Relaxed structures from a DFT study of Cr on Ir's site at the coherent twin boundary on (111) in Ir (Fm-3m)

They can include metastable forms and reference structures, such as a clean host or a free molecule. Learned potentials proposed many of the starting structures, and made any amorphous part.

A guest at one site (CrIr191, net moment 1.4 μB), relaxed in r2SCAN:
192
Lattice="8.1569 -4.7094 0 0 9.4187 0 0 0 35.5277" pbc="T T T"
Ir 4.078 -2.355 -0.003
Ir 6.811 -2.378 -0.003
Cr 0 0 -0.003
Ir 2.692 0 -0.003
Ir 5.438 0 -0.003
Ir 1.346 2.332 -0.003
Ir 4.078 2.355 -0.003
Ir 6.811 2.378 -0.003
Ir 0 4.709 -0.003
Ir 2.719 4.709 -0.003
Ir 5.464 4.709 -0.003
Ir 1.346 7.087 -0.003
Ir 5.442 -3.142 2.21
Ir 1.349 -0.779 2.198
Ir 4.077 -0.787 2.213
Ir 6.8 -0.785 2.213
Ir 0 1.557 2.198
Ir 2.715 1.568 2.21
Ir 5.437 1.572 2.213
Ir 1.357 3.924 2.213
Ir 4.08 3.923 2.213
Ir 6.808 3.931 2.198
Ir 0 6.284 2.21
Ir 2.72 6.281 2.213
Ir 6.799 -3.926 4.434
Ir 2.723 -1.572 4.446
Ir 5.441 -1.571 4.436
Ir 1.357 0.784 4.434
Ir 4.076 0.783 4.436
Ir 6.797 0.788 4.436
Ir 0 3.145 4.446
Ir 2.716 3.138 4.436
Ir 5.433 3.137 4.446
Ir 1.36 5.497 4.436
Ir 4.081 5.492 4.436
Ir 0 7.851 4.434
Ir 4.078 -2.354 6.644
Ir 6.797 -2.355 6.648
Ir 0 0 6.643
Ir 2.719 0 6.648
Ir 5.438 0 6.646
Ir 1.36 2.354 6.648
Ir 4.079 2.355 6.644
Ir 6.798 2.355 6.648
Ir 0 4.709 6.644
Ir 2.719 4.709 6.646
Ir 5.438 4.71 6.648
Ir 1.359 7.064 6.648
Ir 5.437 -3.139 8.875
Ir 1.359 -0.785 8.876
Ir 4.078 -0.785 8.877
Ir 6.798 -0.785 8.877
Ir 0 1.569 8.876
Ir 2.719 1.57 8.875
Ir 5.438 1.57 8.877
Ir 1.359 3.924 8.877
Ir 4.079 3.924 8.877
Ir 6.798 3.925 8.876
Ir 0 6.279 8.875
Ir 2.719 6.28 8.877
Ir 4.078 -2.355 11.106
Ir 6.797 -2.354 11.106
Ir 0 0 11.106
Ir 2.719 0 11.106
Ir 5.438 0 11.105
Ir 1.359 2.355 11.106
Ir 4.079 2.355 11.106
Ir 6.797 2.355 11.106
Ir 0 4.709 11.106
Ir 2.719 4.709 11.105
Ir 5.438 4.709 11.106
Ir 1.36 7.064 11.106
Ir 6.797 -3.924 13.315
Ir 2.719 -1.57 13.316
Ir 5.438 -1.57 13.315
Ir 1.36 0.785 13.315
Ir 4.079 0.785 13.315
Ir 6.797 0.785 13.315
Ir 0 3.14 13.316
Ir 2.719 3.14 13.315
Ir 5.438 3.139 13.316
Ir 1.359 5.494 13.315
Ir 4.078 5.494 13.315
Ir 0 7.849 13.315
Ir 5.438 -3.14 15.54
Ir 1.359 -0.785 15.539
Ir 4.078 -0.785 15.539
Ir 6.797 -0.785 15.539
Ir 0 1.57 15.539
Ir 2.719 1.57 15.54
Ir 5.438 1.57 15.539
Ir 1.359 3.925 15.539
Ir 4.078 3.924 15.539
Ir 6.797 3.925 15.539
Ir 0 6.279 15.54
Ir 2.719 6.279 15.539
Ir 4.078 -2.355 17.76
Ir 6.797 -2.355 17.76
Ir 0 0 17.76
Ir 2.719 0 17.76
Ir 5.438 0 17.76
Ir 1.36 2.355 17.76
Ir 4.078 2.355 17.76
Ir 6.797 2.355 17.76
Ir 0 4.709 17.76
Ir 2.719 4.709 17.76
Ir 5.438 4.709 17.76
Ir 1.36 7.064 17.76
Ir 6.797 -3.925 19.981
Ir 2.719 -1.57 19.981
Ir 5.438 -1.57 19.981
Ir 1.359 0.785 19.981
Ir 4.078 0.785 19.981
Ir 6.797 0.785 19.981
Ir 0 3.139 19.981
Ir 2.719 3.14 19.981
Ir 5.438 3.14 19.981
Ir 1.359 5.494 19.981
Ir 4.078 5.494 19.981
Ir 0 7.849 19.981
Ir 5.438 -3.139 22.205
Ir 1.36 -0.785 22.205
Ir 4.079 -0.785 22.205
Ir 6.797 -0.785 22.205
Ir 0 1.57 22.205
Ir 2.719 1.57 22.205
Ir 5.438 1.57 22.205
Ir 1.359 3.925 22.205
Ir 4.078 3.924 22.205
Ir 6.797 3.924 22.205
Ir 0 6.279 22.205
Ir 2.719 6.279 22.205
Ir 4.079 -2.355 24.415
Ir 6.797 -2.355 24.414
Ir 0 0 24.414
Ir 2.719 0 24.414
Ir 5.438 0 24.415
Ir 1.36 2.355 24.414
Ir 4.078 2.355 24.415
Ir 6.797 2.354 24.414
Ir 0 4.71 24.415
Ir 2.719 4.709 24.415
Ir 5.438 4.71 24.414
Ir 1.359 7.064 24.414
Ir 6.798 -3.925 26.645
Ir 2.719 -1.57 26.646
Ir 5.438 -1.57 26.644
Ir 1.359 0.785 26.645
Ir 4.078 0.785 26.644
Ir 6.798 0.785 26.644
Ir 0 3.14 26.646
Ir 2.719 3.139 26.644
Ir 5.437 3.139 26.646
Ir 1.359 5.495 26.644
Ir 4.079 5.494 26.644
Ir 0 7.85 26.645
Ir 4.079 -2.355 28.877
Ir 6.798 -2.355 28.873
Ir 0 0 28.878
Ir 2.719 0 28.873
Ir 5.438 0 28.874
Ir 1.359 2.355 28.873
Ir 4.078 2.354 28.877
Ir 6.797 2.355 28.873
Ir 0 4.71 28.877
Ir 2.719 4.709 28.874
Ir 5.438 4.709 28.873
Ir 1.36 7.065 28.873
Ir 5.433 -3.137 31.075
Ir 1.357 -0.784 31.086
Ir 4.076 -0.783 31.085
Ir 6.797 -0.788 31.085
Ir 0 1.567 31.086
Ir 2.723 1.572 31.075
Ir 5.441 1.571 31.085
Ir 1.36 3.921 31.085
Ir 4.081 3.926 31.085
Ir 6.799 3.926 31.086
Ir 0 6.274 31.075
Ir 2.716 6.28 31.085
Ir 6.808 -3.931 33.322
Ir 2.715 -1.568 33.311
Ir 5.437 -1.572 33.308
Ir 1.349 0.779 33.322
Ir 4.077 0.787 33.308
Ir 6.8 0.785 33.308
Ir 0 3.135 33.311
Ir 2.72 3.137 33.308
Ir 5.442 3.142 33.311
Ir 1.357 5.495 33.308
Ir 4.08 5.496 33.308
Ir 0 7.862 33.322
